Relaxed structures from a DFT study of these cases:
- trimethylaluminium adsorbed on a full inhibitor layer of aniline (bound by aniline → C6H6N* + ½ H2; 2.0 per nm²) on bare W(110)
- the reaction AlMe3 → AlMe2* + Me* (AlMe3 = trimethylaluminium) at a full inhibitor layer of aniline (bound by aniline → C6H6N* + ½ H2; 2.0 per nm²) on bare W(110)
- trimethylaluminium adsorbed on a full inhibitor layer of aniline (bound by aniline → C6H6N* + ½ H2; 2.0 per nm²), less one molecule per cell, on bare W(110)
- the reaction AlMe3 → AlMe2* + Me* (AlMe3 = trimethylaluminium) at a full inhibitor layer of aniline (bound by aniline → C6H6N* + ½ H2; 2.0 per nm²), less one molecule per cell, on bare W(110)

They can include metastable forms and reference structures, such as a clean host or a free molecule. Learned potentials proposed many of the starting structures, and made any amorphous part.

A slab (AlC21H27N3W84), relaxed in r2SCAN+rVV10 with the first 42 atoms held:
136
Lattice="12.9382 0 0 -5.9863 11.47 0 0 0 25" pbc="T T F"
W 3.862 0.273 6
W 11.586 0.819 6
W 6.373 1.365 6
W 1.159 1.912 6
W 8.883 2.458 6
W 3.669 3.004 6
W -1.545 3.55 6
W 6.179 4.096 6
W 0.965 4.643 6
W 8.69 5.189 6
W 3.476 5.735 6
W -1.738 6.281 6
W 5.986 6.827 6
W 0.772 7.374 6
W 8.497 7.92 6
W 3.283 8.466 6
W -1.931 9.012 6
W 5.793 9.558 6
W 0.579 10.104 6
W -4.635 10.651 6
W 3.09 11.197 6
W 0 0 8.235
W 7.724 0.546 8.235
W 2.51 1.092 8.235
W 10.235 1.639 8.235
W 5.021 2.185 8.235
W -0.193 2.731 8.235
W 7.531 3.277 8.235
W 2.317 3.823 8.235
W 10.042 4.37 8.235
W 4.828 4.916 8.235
W -0.386 5.462 8.235
W 7.338 6.008 8.235
W 2.124 6.554 8.235
W -3.09 7.101 8.235
W 4.635 7.647 8.235
W -0.579 8.193 8.235
W 7.145 8.739 8.235
W 1.931 9.285 8.235
W -3.283 9.832 8.235
W 4.441 10.378 8.235
W -0.772 10.924 8.235
W 8.866 2.466 10.448
W 0.946 4.629 10.447
W 8.694 5.213 10.446
W -1.712 6.27 10.446
W 8.482 7.947 10.439
W 3.844 0.26 10.484
W 11.592 0.829 10.471
W 6.371 1.337 10.455
W 1.174 1.907 10.5
W 3.689 3.005 10.497
W -1.563 3.544 10.472
W 6.178 4.084 10.452
W 3.473 5.724 10.473
W 5.96 6.818 10.475
W 0.781 7.396 10.472
W 3.297 8.492 10.483
W -1.95 8.997 10.489
W 5.791 9.584 10.485
W 0.582 10.1 10.497
W -4.632 10.661 10.472
W 3.089 11.201 10.506
W 7.499 3.312 12.509
W -0.42 5.437 12.628
W 7.369 5.976 12.634
W 2.148 6.569 12.575
W -3.093 7.001 12.59
W 4.678 7.642 12.631
W 7.158 8.713 12.581
W -0.755 10.862 12.618
W 0.06 0.01 12.728
W 7.644 0.565 12.722
W 2.57 1.04 12.703
W 10.189 1.651 12.667
W 5.006 2.171 12.66
W -0.172 2.752 12.743
W 2.25 3.911 12.708
W 10.078 4.364 12.717
W -0.505 8.145 12.688
W 4.504 10.402 12.7
W 4.967 4.906 12.808
W 1.999 9.287 12.78
W -3.266 9.837 12.813
N 3.777 1.821 14.401
N 10.047 3.038 14.421
N -0.587 6.827 14.397
C 8.609 7.069 14.472
H 7.839 1.882 14.577
C 11.073 2.09 14.644
C 3.785 3.233 14.636
C 2.619 5.407 14.566
C 3.989 6.044 14.588
C -1.889 7.364 14.605
C 8.452 8.549 14.582
C 10.594 0.698 14.725
C -3.015 6.464 14.699
C 5.622 11.116 14.727
C 2.533 3.947 14.82
H 7.76 6.447 14.819
H 3.022 8.708 14.756
C 0.443 1.388 14.874
C -0.49 2.498 14.896
H 4.039 7.096 14.912
C -2.058 8.771 14.921
C 0.043 0.018 14.951
H 9.234 2.867 15.005
C 5.046 3.86 14.963
H 7.478 8.873 14.981
C -3.348 9.345 15.017
Al 0.841 10.643 14.952
H 4.172 1.252 15.146
C 5.116 5.265 15.056
H 1.841 5.96 15.103
H 0.088 7.068 15.119
H 5.335 10.137 15.119
H 1.455 1.588 15.202
H 10.043 5.489 15.164
H 9.712 0.516 15.32
C 7.474 1.098 15.264
H 5.88 3.256 15.295
C 2.238 9.206 15.344
H -1.241 9.292 15.385
H -5.271 10.79 15.421
H -0.301 3.35 15.542
H 5.963 5.751 15.517
H 1.821 3.58 15.553
H -3.473 10.229 15.629
H 6.531 1.471 15.664
H 1.729 8.438 15.934
H 2.807 9.844 16.035
H 8.187 1.028 16.092
C -0.207 10.604 16.676
H -1.179 11.11 16.666
H -0.369 9.619 17.123
H 0.42 11.162 17.382

A slab (AlC21H27N3W84), relaxed in r2SCAN+rVV10 with the first 42 atoms held:
136
Lattice="12.9382 0 0 -5.9863 11.47 0 0 0 25" pbc="T T F"
W 3.862 0.273 6
W 11.586 0.819 6
W 6.373 1.365 6
W 1.159 1.912 6
W 8.883 2.458 6
W 3.669 3.004 6
W -1.545 3.55 6
W 6.179 4.096 6
W 0.965 4.643 6
W 8.69 5.189 6
W 3.476 5.735 6
W -1.738 6.281 6
W 5.986 6.827 6
W 0.772 7.374 6
W 8.497 7.92 6
W 3.283 8.466 6
W -1.931 9.012 6
W 5.793 9.558 6
W 0.579 10.104 6
W -4.635 10.651 6
W 3.09 11.197 6
W 0 0 8.235
W 7.724 0.546 8.235
W 2.51 1.092 8.235
W 10.235 1.639 8.235
W 5.021 2.185 8.235
W -0.193 2.731 8.235
W 7.531 3.277 8.235
W 2.317 3.823 8.235
W 10.042 4.37 8.235
W 4.828 4.916 8.235
W -0.386 5.462 8.235
W 7.338 6.008 8.235
W 2.124 6.554 8.235
W -3.09 7.101 8.235
W 4.635 7.647 8.235
W -0.579 8.193 8.235
W 7.145 8.739 8.235
W 1.931 9.285 8.235
W -3.283 9.832 8.235
W 4.441 10.378 8.235
W -0.772 10.924 8.235
W 0.944 4.634 10.444
W -1.715 6.273 10.448
W 8.482 7.941 10.442
W 3.843 0.262 10.475
W 11.596 0.829 10.472
W 6.379 1.354 10.452
W 1.173 1.906 10.501
W 8.864 2.463 10.459
W 3.689 3.013 10.501
W -1.563 3.546 10.47
W 6.173 4.093 10.453
W 8.68 5.195 10.461
W 3.473 5.731 10.477
W 5.961 6.814 10.481
W 0.774 7.395 10.464
W 3.297 8.493 10.478
W -1.953 8.996 10.489
W 5.797 9.579 10.486
W 0.585 10.099 10.484
W -4.628 10.657 10.474
W 3.101 11.196 10.485
W 4.986 2.161 12.64
W 7.503 3.28 12.584
W -0.422 5.453 12.628
W 7.371 5.959 12.646
W 2.14 6.58 12.562
W -3.096 7.002 12.599
W 4.679 7.638 12.636
W 7.16 8.71 12.585
W -0.768 10.869 12.601
W 0.053 0.002 12.737
W 7.636 0.58 12.715
W 2.557 1.045 12.695
W 10.218 1.644 12.666
W -0.17 2.752 12.745
W 2.23 3.925 12.713
W 10.098 4.362 12.71
W -0.512 8.163 12.697
W 2.014 9.306 12.748
W 4.502 10.395 12.692
W 4.945 4.896 12.824
W -3.267 9.846 12.811
N 3.752 1.879 14.372
N 10.105 3.079 14.418
N -0.58 6.852 14.406
C 8.619 7.074 14.484
C 7.429 1.847 14.589
H 7.501 3.005 14.584
C 3.729 3.297 14.605
C 2.55 5.446 14.553
C 3.927 6.085 14.569
C -1.879 7.4 14.613
C 8.465 8.555 14.574
C 10.58 0.734 14.735
C 11.101 2.11 14.651
C -3.001 6.486 14.709
C 5.591 11.132 14.728
C 2.461 3.986 14.819
H 7.771 6.454 14.839
H 2.82 8.517 14.809
Al 0.771 10.509 14.795
C 0.455 1.364 14.87
C -0.457 2.492 14.896
H 3.983 7.143 14.873
H 7.481 8.881 14.949
C 0.021 0.003 14.957
H 9.29 2.925 14.994
C 4.962 3.929 15.016
C -2.055 8.794 14.998
C -3.351 9.358 15.042
H 4.122 1.317 15.136
H 6.484 1.686 15.106
C 5.031 5.321 15.096
H 1.776 5.999 15.095
H 0.096 7.086 15.128
H 5.286 10.154 15.111
H 1.471 1.546 15.199
H -2.867 5.517 15.178
H 9.692 0.57 15.339
H 8.206 1.611 15.327
H 5.759 3.326 15.418
C 2.09 9.087 15.392
H -5.311 10.763 15.434
H -0.256 3.342 15.541
H 1.778 3.622 15.581
H 5.876 5.818 15.552
H -1.272 9.292 15.551
H -3.504 10.242 15.647
H 1.516 8.37 15.991
H 2.689 9.701 16.076
H 5.027 0.113 16.527
C 0.004 11.062 16.55
H 6.701 0.264 17.045
H -0.119 10.201 17.217

A slab (AlC21H27N3W84), relaxed in r2SCAN+rVV10 with the first 42 atoms held:
136
Lattice="12.9382 0 0 -5.9863 11.47 0 0 0 25" pbc="T T F"
W 3.862 0.273 6
W 11.586 0.819 6
W 6.373 1.365 6
W 1.159 1.912 6
W 8.883 2.458 6
W 3.669 3.004 6
W -1.545 3.55 6
W 6.179 4.096 6
W 0.965 4.643 6
W 8.69 5.189 6
W 3.476 5.735 6
W -1.738 6.281 6
W 5.986 6.827 6
W 0.772 7.374 6
W 8.497 7.92 6
W 3.283 8.466 6
W -1.931 9.012 6
W 5.793 9.558 6
W 0.579 10.104 6
W -4.635 10.651 6
W 3.09 11.197 6
W 0 0 8.235
W 7.724 0.546 8.235
W 2.51 1.092 8.235
W 10.235 1.639 8.235
W 5.021 2.185 8.235
W -0.193 2.731 8.235
W 7.531 3.277 8.235
W 2.317 3.823 8.235
W 10.042 4.37 8.235
W 4.828 4.916 8.235
W -0.386 5.462 8.235
W 7.338 6.008 8.235
W 2.124 6.554 8.235
W -3.09 7.101 8.235
W 4.635 7.647 8.235
W -0.579 8.193 8.235
W 7.145 8.739 8.235
W 1.931 9.285 8.235
W -3.283 9.832 8.235
W 4.441 10.378 8.235
W -0.772 10.924 8.235
W 0.944 4.634 10.444
W -1.716 6.273 10.448
W 8.483 7.941 10.442
W 3.843 0.262 10.476
W 11.596 0.829 10.472
W 6.379 1.354 10.452
W 1.173 1.906 10.502
W 8.863 2.463 10.459
W 3.689 3.012 10.501
W -1.563 3.546 10.47
W 6.173 4.093 10.453
W 8.68 5.195 10.461
W 3.472 5.731 10.476
W 5.961 6.814 10.481
W 0.774 7.395 10.465
W 3.297 8.493 10.478
W -1.953 8.996 10.489
W 5.797 9.579 10.485
W 0.585 10.099 10.484
W -4.628 10.657 10.475
W 3.101 11.197 10.485
W 4.986 2.161 12.64
W 7.503 3.281 12.584
W -0.423 5.453 12.629
W 7.37 5.959 12.645
W 2.139 6.58 12.562
W -3.097 7.003 12.6
W 4.678 7.638 12.635
W 7.158 8.71 12.584
W -0.768 10.869 12.601
W 0.053 0.002 12.738
W 7.636 0.582 12.716
W 2.557 1.044 12.696
W 10.218 1.645 12.666
W -0.17 2.752 12.745
W 2.23 3.925 12.713
W 10.097 4.362 12.711
W -0.511 8.163 12.697
W 2.014 9.307 12.746
W 4.502 10.395 12.691
W 4.945 4.896 12.825
W -3.267 9.844 12.813
N 3.753 1.879 14.373
N 10.106 3.079 14.418
N -0.584 6.852 14.407
C 8.616 7.07 14.484
C 7.427 1.85 14.589
H 7.499 3.009 14.583
C 3.728 3.298 14.605
C 2.547 5.446 14.554
C 3.923 6.086 14.569
C -1.883 7.398 14.616
C 8.461 8.55 14.571
C 10.578 0.734 14.734
C 11.1 2.109 14.65
C -3.004 6.483 14.71
C 5.588 11.131 14.727
C 2.46 3.986 14.819
H 7.767 6.449 14.838
H 2.823 8.524 14.809
Al 0.769 10.506 14.792
C 0.454 1.361 14.871
C -0.457 2.49 14.896
H 3.979 7.144 14.874
H 7.473 8.876 14.94
C 0.019 0.001 14.957
H 9.29 2.924 14.994
C 4.96 3.931 15.017
C -2.063 8.791 15.003
C -3.358 9.353 15.044
H 4.121 1.318 15.138
H 6.482 1.691 15.106
C 5.029 5.323 15.097
H 1.773 5.998 15.095
H 0.092 7.083 15.13
H 5.282 10.153 15.11
H 1.47 1.542 15.2
H -2.869 5.512 15.175
H 9.689 0.571 15.338
H 8.205 1.617 15.328
H 5.757 3.329 15.419
C 2.087 9.086 15.393
H -5.315 10.759 15.434
H -0.255 3.339 15.543
H 1.777 3.62 15.58
H 5.873 5.821 15.553
H -1.279 9.291 15.553
H -3.514 10.238 15.647
H 1.519 8.362 15.989
H 2.683 9.698 16.082
H 5.019 0.102 16.524
C -0.001 11.059 16.547
H 6.689 0.268 17.043
H -0.117 10.2 17.217

A slab (AlC15H21N2W84), relaxed in r2SCAN+rVV10 with the first 42 atoms held:
123
Lattice="12.9382 0 0 -5.9863 11.47 0 0 0 25" pbc="T T F"
W 3.862 0.273 6
W 11.586 0.819 6
W 6.373 1.365 6
W 1.159 1.912 6
W 8.883 2.458 6
W 3.669 3.004 6
W -1.545 3.55 6
W 6.179 4.096 6
W 0.965 4.643 6
W 8.69 5.189 6
W 3.476 5.735 6
W -1.738 6.281 6
W 5.986 6.827 6
W 0.772 7.374 6
W 8.497 7.92 6
W 3.283 8.466 6
W -1.931 9.012 6
W 5.793 9.558 6
W 0.579 10.104 6
W -4.635 10.651 6
W 3.09 11.197 6
W 0 0 8.235
W 7.724 0.546 8.235
W 2.51 1.092 8.235
W 10.235 1.639 8.235
W 5.021 2.185 8.235
W -0.193 2.731 8.235
W 7.531 3.277 8.235
W 2.317 3.823 8.235
W 10.042 4.37 8.235
W 4.828 4.916 8.235
W -0.386 5.462 8.235
W 7.338 6.008 8.235
W 2.124 6.554 8.235
W -3.09 7.101 8.235
W 4.635 7.647 8.235
W -0.579 8.193 8.235
W 7.145 8.739 8.235
W 1.931 9.285 8.235
W -3.283 9.832 8.235
W 4.441 10.378 8.235
W -0.772 10.924 8.235
W 6.381 1.345 10.439
W 8.873 2.476 10.446
W 0.935 4.635 10.448
W 3.859 0.289 10.472
W 11.593 0.823 10.477
W 1.167 1.905 10.51
W 3.679 3.013 10.504
W -1.567 3.54 10.472
W 6.184 4.08 10.461
W 8.693 5.201 10.459
W 3.465 5.729 10.477
W -1.741 6.285 10.467
W 5.966 6.814 10.488
W 0.779 7.401 10.464
W 8.49 7.914 10.468
W 3.294 8.477 10.484
W -1.938 9.019 10.458
W 5.799 9.569 10.492
W 0.576 10.084 10.481
W -4.622 10.658 10.472
W 3.089 11.193 10.486
W 7.502 3.263 12.528
W 7.674 0.532 12.603
W -0.434 5.433 12.57
W 7.384 5.996 12.643
W 2.102 6.569 12.593
W -3.105 7.083 12.625
W 4.682 7.625 12.648
W 7.178 8.684 12.612
W -3.256 9.822 12.606
W -0.762 10.889 12.607
W 2.571 1.046 12.709
W 10.173 1.647 12.673
W 5.036 2.146 12.68
W 2.229 3.917 12.719
W 10.08 4.392 12.719
W -0.604 8.158 12.732
W 4.501 10.386 12.692
W -0.182 2.726 12.756
W 4.96 4.885 12.778
W 1.979 9.272 12.751
W -5.932 11.447 12.767
N 3.785 1.833 14.404
N 9.998 3.079 14.426
C 4.055 6.045 14.55
C 2.674 5.427 14.566
C 10.985 2.102 14.688
C 3.821 3.242 14.65
H 3.071 9.126 14.725
C 5.507 11.123 14.743
C 10.489 0.727 14.769
C 2.571 3.968 14.825
Al 0.202 9.585 14.843
C 0.363 1.351 14.937
C -0.556 2.475 14.906
H 9.142 2.902 14.945
H 4.116 7.11 14.852
C 5.089 3.856 14.96
C 5.197 5.264 15.005
H -0.472 6.552 15.046
C 6.894 11.459 14.995
H 4.176 1.252 15.142
H 1.906 6.002 15.098
C -0.771 7.607 15.065
H 5.21 10.145 15.13
H 9.574 0.554 15.331
H 1.373 1.549 15.275
H 5.921 3.229 15.263
C 2.15 9.256 15.33
H 6.074 5.752 15.413
H -1.823 7.649 15.357
H -5.379 10.725 15.429
H -0.35 3.34 15.53
H 1.865 3.608 15.568
H -0.23 7.944 15.978
H 2.106 8.356 15.954
H 2.361 10.12 15.968
H -1.693 10.741 16.207
H 5.79 0.229 16.272
C -0.603 10.681 16.286
H -0.372 10.263 17.273

A slab (AlC15H21N2W84), relaxed in r2SCAN+rVV10 with the first 42 atoms held:
123
Lattice="12.9382 0 0 -5.9863 11.47 0 0 0 25" pbc="T T F"
W 3.862 0.273 6
W 11.586 0.819 6
W 6.373 1.365 6
W 1.159 1.912 6
W 8.883 2.458 6
W 3.669 3.004 6
W -1.545 3.55 6
W 6.179 4.096 6
W 0.965 4.643 6
W 8.69 5.189 6
W 3.476 5.735 6
W -1.738 6.281 6
W 5.986 6.827 6
W 0.772 7.374 6
W 8.497 7.92 6
W 3.283 8.466 6
W -1.931 9.012 6
W 5.793 9.558 6
W 0.579 10.104 6
W -4.635 10.651 6
W 3.09 11.197 6
W 0 0 8.235
W 7.724 0.546 8.235
W 2.51 1.092 8.235
W 10.235 1.639 8.235
W 5.021 2.185 8.235
W -0.193 2.731 8.235
W 7.531 3.277 8.235
W 2.317 3.823 8.235
W 10.042 4.37 8.235
W 4.828 4.916 8.235
W -0.386 5.462 8.235
W 7.338 6.008 8.235
W 2.124 6.554 8.235
W -3.09 7.101 8.235
W 4.635 7.647 8.235
W -0.579 8.193 8.235
W 7.145 8.739 8.235
W 1.931 9.285 8.235
W -3.283 9.832 8.235
W 4.441 10.378 8.235
W -0.772 10.924 8.235
W 6.367 1.343 10.432
W 8.865 2.475 10.445
W 0.936 4.635 10.441
W 3.852 0.279 10.481
W 11.591 0.822 10.479
W 1.165 1.91 10.506
W 3.678 3.015 10.501
W -1.573 3.535 10.471
W 6.178 4.084 10.46
W 8.692 5.202 10.466
W 3.468 5.733 10.474
W -1.748 6.271 10.456
W 5.97 6.816 10.488
W 0.775 7.4 10.462
W 8.497 7.928 10.474
W 3.299 8.481 10.489
W -1.923 9.014 10.473
W 5.799 9.573 10.497
W 0.597 10.099 10.464
W -4.627 10.659 10.47
W 3.097 11.192 10.482
W 7.492 3.251 12.525
W 7.664 0.531 12.619
W -0.432 5.44 12.577
W 7.39 6.002 12.637
W 2.106 6.565 12.591
W -3.08 7.076 12.639
W -0.585 8.134 12.593
W 7.195 8.688 12.609
W 2.542 1.085 12.67
W 10.166 1.645 12.673
W 5.028 2.139 12.669
W -0.189 2.737 12.748
W 2.225 3.929 12.727
W 10.081 4.396 12.722
W 4.684 7.628 12.655
W 1.968 9.287 12.745
W -3.232 9.8 12.669
W 4.485 10.376 12.711
W -0.79 10.872 12.675
W 4.949 4.883 12.781
W -5.945 11.453 12.759
N 3.777 1.862 14.385
N 10.001 3.076 14.42
C 3.818 3.273 14.628
C 2.666 5.448 14.577
C 4.051 6.059 14.56
C -1.81 10.113 14.628
C 11.001 2.11 14.676
H 2.259 8.181 14.693
H -2.927 9.805 14.657
C 5.529 11.132 14.743
C 10.51 0.733 14.759
C 2.564 3.987 14.827
C 0.373 1.369 14.934
C -0.546 2.491 14.904
H 9.151 2.894 14.947
H 4.119 7.128 14.852
Al 0.921 10.686 14.855
C 12.898 0.005 14.993
C 5.086 3.877 14.962
C 5.191 5.281 15.016
H 4.165 1.297 15.135
H 1.902 6.01 15.124
H -1.385 9.24 15.145
H 5.227 10.149 15.118
H 9.597 0.563 15.324
H 1.387 1.572 15.259
H 5.918 3.245 15.26
C 1.749 8.913 15.346
H 6.072 5.771 15.415
H -5.352 10.74 15.41
H -1.838 10.923 15.369
H -0.34 3.36 15.521
H 1.88 3.624 15.59
H 0.955 8.341 15.839
H 2.505 9.201 16.085
H 5.959 1.04 16.478
C 6.593 0.154 16.569
H 7.546 0.492 16.993
H 0.151 10.961 17.311

A slab (AlC15H21N2W84), relaxed in r2SCAN+rVV10 with the first 42 atoms held:
123
Lattice="12.9382 0 0 -5.9863 11.47 0 0 0 25" pbc="T T F"
W 3.862 0.273 6
W 11.586 0.819 6
W 6.373 1.365 6
W 1.159 1.912 6
W 8.883 2.458 6
W 3.669 3.004 6
W -1.545 3.55 6
W 6.179 4.096 6
W 0.965 4.643 6
W 8.69 5.189 6
W 3.476 5.735 6
W -1.738 6.281 6
W 5.986 6.827 6
W 0.772 7.374 6
W 8.497 7.92 6
W 3.283 8.466 6
W -1.931 9.012 6
W 5.793 9.558 6
W 0.579 10.104 6
W -4.635 10.651 6
W 3.09 11.197 6
W 0 0 8.235
W 7.724 0.546 8.235
W 2.51 1.092 8.235
W 10.235 1.639 8.235
W 5.021 2.185 8.235
W -0.193 2.731 8.235
W 7.531 3.277 8.235
W 2.317 3.823 8.235
W 10.042 4.37 8.235
W 4.828 4.916 8.235
W -0.386 5.462 8.235
W 7.338 6.008 8.235
W 2.124 6.554 8.235
W -3.09 7.101 8.235
W 4.635 7.647 8.235
W -0.579 8.193 8.235
W 7.145 8.739 8.235
W 1.931 9.285 8.235
W -3.283 9.832 8.235
W 4.441 10.378 8.235
W -0.772 10.924 8.235
W 0.942 4.628 10.44
W 0.771 7.384 10.446
W 3.855 0.282 10.481
W 11.59 0.825 10.48
W 6.368 1.337 10.452
W 1.167 1.906 10.506
W 8.862 2.471 10.451
W 3.678 3.012 10.503
W -1.576 3.537 10.47
W 6.182 4.087 10.452
W 8.697 5.206 10.465
W 3.465 5.732 10.479
W -1.744 6.281 10.473
W 5.97 6.82 10.484
W 8.498 7.919 10.474
W 3.298 8.479 10.479
W -1.926 9.021 10.484
W 5.801 9.573 10.498
W 0.581 10.091 10.474
W -4.627 10.662 10.46
W 3.102 11.209 10.472
W 7.484 3.268 12.528
W 7.668 0.552 12.646
W 5.011 2.191 12.645
W -0.431 5.411 12.554
W 7.383 6.005 12.635
W 2.109 6.568 12.595
W 7.178 8.68 12.61
W 1.992 9.256 12.582
W -3.254 9.847 12.634
W 2.566 1.049 12.705
W 10.16 1.651 12.681
W -0.19 2.723 12.747
W 2.227 3.926 12.723
W 10.077 4.403 12.727
W -3.092 7.123 12.668
W 4.687 7.637 12.676
W -0.521 8.143 12.728
W 4.473 10.387 12.718
W -0.7 10.854 12.712
W -5.933 11.442 12.741
W 4.954 4.905 12.777
N 3.778 1.829 14.379
N 10.031 3.069 14.425
C 3.817 3.234 14.637
C 2.681 5.425 14.581
C 4.062 6.038 14.573
C 0.509 11.315 14.626
H 7.43 0.508 14.674
C 11.031 2.096 14.665
H 0.14 7.046 14.729
C 5.549 11.113 14.746
C 10.531 0.714 14.763
C 2.573 3.964 14.828
Al -1.89 9.157 14.79
C 0.398 1.342 14.937
C -0.515 2.467 14.907
C 5.092 3.842 14.941
H 4.114 7.103 14.877
H 9.188 2.888 14.963
C 5.201 5.249 15.011
C 6.934 11.452 14.985
H 4.139 1.234 15.122
H 1.925 5.997 15.13
H 5.246 10.133 15.125
H 5.925 3.21 15.236
H 0.81 10.412 15.164
H 5.849 0.428 15.294
H 1.413 1.537 15.263
C -0.473 7.769 15.285
H 9.641 0.549 15.365
H 6.085 5.729 15.413
H -5.325 10.709 15.382
H -0.311 3.334 15.528
H 1.87 3.6 15.571
H -1.145 7.147 15.889
H 0.211 8.315 15.943
H -3.13 10.767 16.415
C -2.481 9.894 16.525
H -3.033 9.146 17.103
H -1.616 10.193 17.129

A slab (AlC15H21N2W84), relaxed in r2SCAN+rVV10 with the first 42 atoms held:
123
Lattice="12.9382 0 0 -5.9863 11.47 0 0 0 25" pbc="T T F"
W 3.862 0.273 6
W 11.586 0.819 6
W 6.373 1.365 6
W 1.159 1.912 6
W 8.883 2.458 6
W 3.669 3.004 6
W -1.545 3.55 6
W 6.179 4.096 6
W 0.965 4.643 6
W 8.69 5.189 6
W 3.476 5.735 6
W -1.738 6.281 6
W 5.986 6.827 6
W 0.772 7.374 6
W 8.497 7.92 6
W 3.283 8.466 6
W -1.931 9.012 6
W 5.793 9.558 6
W 0.579 10.104 6
W -4.635 10.651 6
W 3.09 11.197 6
W 0 0 8.235
W 7.724 0.546 8.235
W 2.51 1.092 8.235
W 10.235 1.639 8.235
W 5.021 2.185 8.235
W -0.193 2.731 8.235
W 7.531 3.277 8.235
W 2.317 3.823 8.235
W 10.042 4.37 8.235
W 4.828 4.916 8.235
W -0.386 5.462 8.235
W 7.338 6.008 8.235
W 2.124 6.554 8.235
W -3.09 7.101 8.235
W 4.635 7.647 8.235
W -0.579 8.193 8.235
W 7.145 8.739 8.235
W 1.931 9.285 8.235
W -3.283 9.832 8.235
W 4.441 10.378 8.235
W -0.772 10.924 8.235
W 6.371 1.338 10.443
W 8.867 2.48 10.444
W 0.944 4.628 10.442
W 3.86 0.281 10.486
W 11.589 0.825 10.476
W 1.169 1.906 10.506
W 3.681 3.011 10.506
W -1.571 3.537 10.467
W 6.182 4.084 10.459
W 8.696 5.207 10.464
W 3.464 5.731 10.48
W -1.743 6.279 10.468
W 5.968 6.814 10.484
W 0.776 7.394 10.461
W 8.491 7.917 10.469
W 3.3 8.47 10.473
W -1.93 9.013 10.481
W 5.797 9.573 10.492
W 0.579 10.089 10.478
W -4.629 10.664 10.46
W 3.091 11.197 10.481
W 7.49 3.263 12.529
W 7.69 0.557 12.615
W -0.433 5.405 12.556
W 7.382 6.008 12.634
W 2.094 6.592 12.602
W 7.175 8.678 12.599
W -3.259 9.84 12.626
W 2.57 1.058 12.703
W 10.17 1.642 12.677
W 5.032 2.159 12.661
W 2.228 3.923 12.723
W 10.077 4.398 12.727
W -3.1 7.112 12.674
W 4.67 7.638 12.654
W -0.562 8.103 12.732
W 1.945 9.293 12.653
W 4.486 10.388 12.704
W -0.743 10.834 12.671
W -5.932 11.447 12.744
W -0.185 2.721 12.75
W 4.948 4.892 12.783
N 3.798 1.847 14.392
N 10.027 3.068 14.425
C 1.043 10.784 14.36
C 3.827 3.259 14.638
C 2.664 5.435 14.572
C 4.044 6.056 14.554
C 11.025 2.094 14.668
H 1.525 9.837 14.734
C 5.54 11.111 14.729
C 10.523 0.715 14.761
C 2.571 3.974 14.825
H 4.091 7.127 14.841
H 0.258 7.214 14.77
Al -2.067 8.95 14.801
H -0.012 10.719 14.752
H 7.493 0.142 14.933
C 0.395 1.338 14.923
C -0.519 2.467 14.902
H 9.182 2.892 14.96
C 5.089 3.878 14.964
C 5.187 5.284 15.014
C 6.928 11.446 14.976
H 4.16 1.262 15.14
H 1.907 5.996 15.131
H 5.24 10.131 15.111
H 1.409 1.532 15.254
H 5.927 3.254 15.261
C -0.45 7.838 15.332
H 9.638 0.551 15.37
H 6.066 5.777 15.412
H -5.339 10.707 15.392
H -0.312 3.325 15.534
H 1.876 3.607 15.576
H -1.011 7.126 15.949
H 0.146 8.49 15.98
H -3.279 10.635 16.37
C -2.759 9.683 16.504
H -3.468 8.988 16.964
H -1.947 9.842 17.222
